Relaxed point defects in MoN2 (P-6m2)

Each is one defect in a periodic cell, named by the atoms that it adds and removes. Nearby atoms may have rearranged, and its site needn't be the most stable one. Unless it was free, the lattice is the bulk crystal's, which may come from another functional.

One Mo vacancy (Mo23N48, charge -5, atomic moments summing to 0.9 μB), loosely relaxed in HSE06:
71
Lattice="5.8117 0 -7.7522 -2.9058 5.0331 -7.7522 2.9058 5.0331 7.7522" pbc="T T T"
Mo 2.912 5.037 -11.66
N 1.473 4.186 -10.409
N 4.365 4.208 -10.404
N 2.895 6.709 -10.406
N 1.476 4.188 -9.005
N 4.364 4.21 -9.002
N 2.891 6.708 -9.005
Mo 1.481 2.508 -7.758
Mo 4.392 2.523 -7.761
Mo 0.011 5.011 -7.761
Mo 2.914 5.039 -7.764
Mo 4.352 7.564 -7.761
N 2.928 1.672 -6.524
N 5.814 1.778 -6.516
N -1.352 4.15 -6.515
N 1.476 4.188 -6.519
N 4.364 4.209 -6.523
N -0.015 6.701 -6.517
N 2.892 6.709 -6.523
N 5.818 6.733 -6.523
N 4.258 9.168 -6.518
N 5.811 1.723 -5.165
N -1.403 4.176 -5.163
N 4.319 9.196 -5.169
N 2.909 1.672 -5.123
N 1.469 4.19 -5.123
N 4.364 4.203 -5.124
N -0.002 6.714 -5.116
N 2.9 6.71 -5.124
N 5.822 6.718 -5.122
Mo -1.424 2.527 -3.879
Mo 1.459 2.522 -3.877
Mo 4.363 2.514 -3.888
Mo 7.258 2.529 -3.879
Mo 0.012 5.03 -3.883
Mo 2.916 5.036 -3.882
Mo 5.817 5.039 -3.877
Mo 4.363 7.55 -3.889
Mo 1.462 7.553 -3.875
Mo 2.92 10.048 -3.883
N 0.011 1.727 -2.596
N 2.905 1.671 -2.644
N 1.461 4.205 -2.638
N 4.354 4.186 -2.644
N 7.223 4.178 -2.599
N 0 6.714 -2.641
N 2.918 6.708 -2.637
N 5.821 6.718 -2.644
N 1.502 9.2 -2.595
N 2.888 1.667 -1.244
N 0.011 1.78 -1.245
N 7.163 4.144 -1.248
N 1.461 4.209 -1.237
N 4.348 4.183 -1.246
N 0.006 6.73 -1.239
N 2.926 6.705 -1.238
N 5.834 6.704 -1.241
N 1.554 9.176 -1.245
Mo 1.44 2.523 -0.002
Mo 4.338 2.505 -0.007
Mo 2.919 5.032 0.002
Mo 5.815 5.015 -0.004
Mo 0.007 5.057 -0.004
Mo 1.48 7.569 0.002
N 1.459 4.213 1.241
N 4.351 4.184 1.244
N 2.928 6.705 1.24
N 1.454 4.208 2.642
N 4.352 4.187 2.648
N 2.925 6.704 2.643
Mo 2.914 5.034 3.901

One Mo vacancy (Mo23N48, charge +3, atomic moments summing to 0.7 μB), relaxed in HSE06:
71
Lattice="5.8117 0 -7.7522 -2.9058 5.0331 -7.7522 2.9058 5.0331 7.7522" pbc="T T T"
Mo 2.909 5.025 -11.656
N 1.469 4.193 -10.399
N 4.346 4.2 -10.397
N 2.908 6.687 -10.395
N 1.482 4.179 -9.003
N 4.356 4.22 -9
N 2.896 6.695 -8.998
Mo 4.386 2.524 -7.759
Mo 0.019 5.003 -7.757
Mo 2.91 5.026 -7.759
Mo 1.44 7.536 -7.755
Mo 4.343 7.548 -7.757
N 2.924 1.657 -6.517
N 5.816 1.895 -6.452
N -1.279 4.104 -6.475
N 1.473 4.179 -6.517
N 4.363 4.215 -6.518
N -0.013 6.698 -6.519
N 2.895 6.7 -6.52
N 5.809 6.74 -6.52
N 4.201 9.133 -6.474
N 5.817 1.743 -5.152
N -1.393 4.167 -5.164
N 4.304 9.198 -5.161
N 2.913 1.679 -5.128
N 1.457 4.19 -5.121
N 4.359 4.193 -5.122
N -0.002 6.703 -5.13
N 2.905 6.703 -5.124
N 5.81 6.714 -5.128
Mo 2.911 0.012 -3.881
Mo 1.467 2.514 -3.887
Mo 4.354 2.514 -3.869
Mo 0.007 5.035 -3.879
Mo 2.911 5.029 -3.879
Mo 5.812 5.036 -3.884
Mo -1.436 7.541 -3.875
Mo 1.457 7.54 -3.882
Mo 4.366 7.54 -3.877
Mo 7.256 7.542 -3.883
N -0.002 1.741 -2.606
N 2.901 1.678 -2.63
N 1.454 4.193 -2.638
N 4.357 4.19 -2.636
N 7.208 4.162 -2.599
N 0.002 6.715 -2.628
N 2.908 6.703 -2.636
N 5.813 6.701 -2.633
N 1.51 9.194 -2.601
N -0.002 1.895 -1.305
N 7.107 4.101 -1.288
N 1.628 9.13 -1.289
N 2.889 1.667 -1.239
N 1.446 4.218 -1.244
N 4.341 4.186 -1.239
N 0.002 6.741 -1.24
N 2.92 6.702 -1.24
N 5.826 6.689 -1.243
Mo 1.445 2.531 -0.001
Mo 2.905 5.029 -0.001
Mo 5.806 5.01 -0.001
Mo 0.004 5.055 -0.003
Mo 4.386 7.533 -0.004
Mo 1.481 7.557 -0.003
N 1.453 4.219 1.243
N 4.333 4.186 1.239
N 2.923 6.692 1.238
N 1.469 4.201 2.639
N 4.346 4.194 2.636
N 2.908 6.689 2.636
Mo 2.913 5.026 3.897
